Relaxed structures from a DFT study of one Cr atom on free-standing monolayer 1H-WSe2 with a vacancy of one W and all its six Se neighbours

They can include metastable forms and reference structures, such as a clean host or a free molecule. Learned potentials proposed many of the starting structures, and made any amorphous part.

A slab (CrSe48W26), relaxed in r2SCAN+rVV10:
75
Lattice="14.8463 8.5715 0 -14.8463 8.5715 0 0 0 17" pbc="T T F"
Se -2.994 1.793 6.837
Se -4.891 4.74 6.834
Se -1.592 4.737 6.799
Se 1.575 4.653 6.818
Se -8.23 4.784 6.83
Se 4.936 4.755 6.79
Se 8.281 4.802 6.818
Se -10.046 7.641 6.818
Se -6.623 7.65 6.834
Se 3.296 7.613 6.834
Se 6.646 7.646 6.815
Se -3.278 7.657 6.824
Se 0.01 7.654 6.829
Se 10.05 7.675 6.818
Se -8.278 10.5 6.79
Se -4.921 10.535 6.814
Se 4.975 10.506 6.824
Se 8.35 10.498 6.83
Se -1.598 10.584 6.829
Se 1.642 10.568 6.834
Se 3.29 13.425 6.799
Se -3.193 13.468 6.818
Se 0.038 13.684 6.837
Se 2.974 1.738 7.1
W 4.924 2.863 8.41
W -4.799 2.819 8.482
W -1.369 2.904 8.476
W -9.907 5.745 8.493
W -6.57 5.722 8.483
W -3.26 5.729 8.481
W 0.004 5.722 8.494
W 3.281 5.657 8.474
W 6.603 5.733 8.471
W 9.967 5.775 8.472
W 11.789 8.434 8.478
W -8.325 8.616 8.473
W -4.941 8.62 8.477
W -1.63 8.642 8.483
W 1.653 8.624 8.482
W 4.977 8.585 8.478
W 8.328 8.592 8.475
W 6.652 11.442 8.483
W -6.598 11.455 8.471
W -3.26 11.518 8.474
W 3.313 11.485 8.481
W 0.024 11.607 8.481
W 1.812 14.534 8.475
W -1.666 14.593 8.477
W 1.204 2.869 8.582
W -11.782 8.209 8.579
Cr 14.676 8.491 8.752
Se -2.989 1.786 10.12
Se -4.891 4.742 10.13
Se 4.93 4.719 10.111
Se -8.222 4.779 10.145
Se 8.283 4.803 10.119
Se 3.305 7.611 10.122
Se 6.646 7.639 10.133
Se -6.622 7.659 10.122
Se -3.282 7.66 10.137
Se 0.009 7.665 10.145
Se 10.052 7.67 10.131
Se -8.313 10.513 10.111
Se -4.926 10.539 10.133
Se 4.975 10.502 10.137
Se 8.35 10.491 10.131
Se -1.604 10.588 10.131
Se 1.643 10.566 10.13
Se -3.196 13.472 10.129
Se 0.034 13.691 10.119
Se 1.698 1.002 10.21
Se -1.606 4.726 10.163
Se 1.612 4.686 10.185
Se -10.003 7.657 10.182
Se 3.272 13.419 10.163

A slab (CrSe48W26, net moment 2 μB), relaxed in r2SCAN+rVV10:
75
Lattice="14.8463 8.5715 0 -14.8463 8.5715 0 0 0 17" pbc="T T F"
Se -1.619 4.646 6.847
Se 1.592 4.646 6.846
Se -8.271 4.775 6.845
Se 8.244 4.775 6.845
Se -6.63 7.618 6.845
Se -3.297 7.616 6.845
Se -0.014 7.616 6.845
Se 3.269 7.616 6.845
Se 6.602 7.618 6.845
Se 10.013 7.65 6.847
Se -10.041 7.65 6.847
Se -4.961 10.503 6.845
Se 4.933 10.504 6.845
Se -3.228 13.441 6.847
Se 3.2 13.442 6.847
Se -3.011 1.738 6.853
Se 2.983 1.738 6.853
Se -4.916 4.706 6.852
Se 4.889 4.707 6.852
Se -8.34 10.476 6.852
Se 8.312 10.476 6.852
Se -1.632 10.555 6.852
Se 1.604 10.556 6.852
Se -0.014 13.69 6.853
Cr -0.013 0.007 8.501
W -4.826 2.786 8.5
W -1.386 2.755 8.5
W 1.359 2.756 8.5
W 4.798 2.786 8.5
W -9.957 5.748 8.5
W -6.596 5.699 8.5
W -3.279 5.68 8.5
W -0.014 5.669 8.5
W 3.251 5.68 8.5
W 6.568 5.699 8.5
W 9.93 5.748 8.5
W -11.795 8.395 8.5
W 11.767 8.394 8.5
W -8.316 8.57 8.5
W -4.963 8.579 8.5
W -1.651 8.605 8.5
W 1.624 8.605 8.5
W 4.935 8.579 8.5
W 8.288 8.57 8.5
W -6.641 11.434 8.5
W 6.613 11.434 8.5
W -3.294 11.487 8.5
W 3.266 11.487 8.5
W -0.014 11.594 8.5
W -1.707 14.588 8.5
W 1.678 14.589 8.5
Se -3.012 1.738 10.148
Se 2.984 1.739 10.148
Se -4.916 4.706 10.148
Se 4.889 4.707 10.148
Se -8.34 10.476 10.148
Se 8.312 10.475 10.148
Se -1.632 10.556 10.148
Se 1.604 10.556 10.148
Se -0.014 13.689 10.148
Se -1.619 4.647 10.154
Se 1.592 4.647 10.154
Se -8.271 4.775 10.155
Se 8.243 4.775 10.155
Se -6.63 7.618 10.155
Se -3.297 7.616 10.155
Se -0.014 7.616 10.155
Se 3.269 7.616 10.155
Se 6.602 7.618 10.155
Se 10.012 7.65 10.154
Se -10.04 7.65 10.154
Se -4.961 10.503 10.155
Se 4.933 10.504 10.155
Se -3.229 13.441 10.154
Se 3.201 13.441 10.154
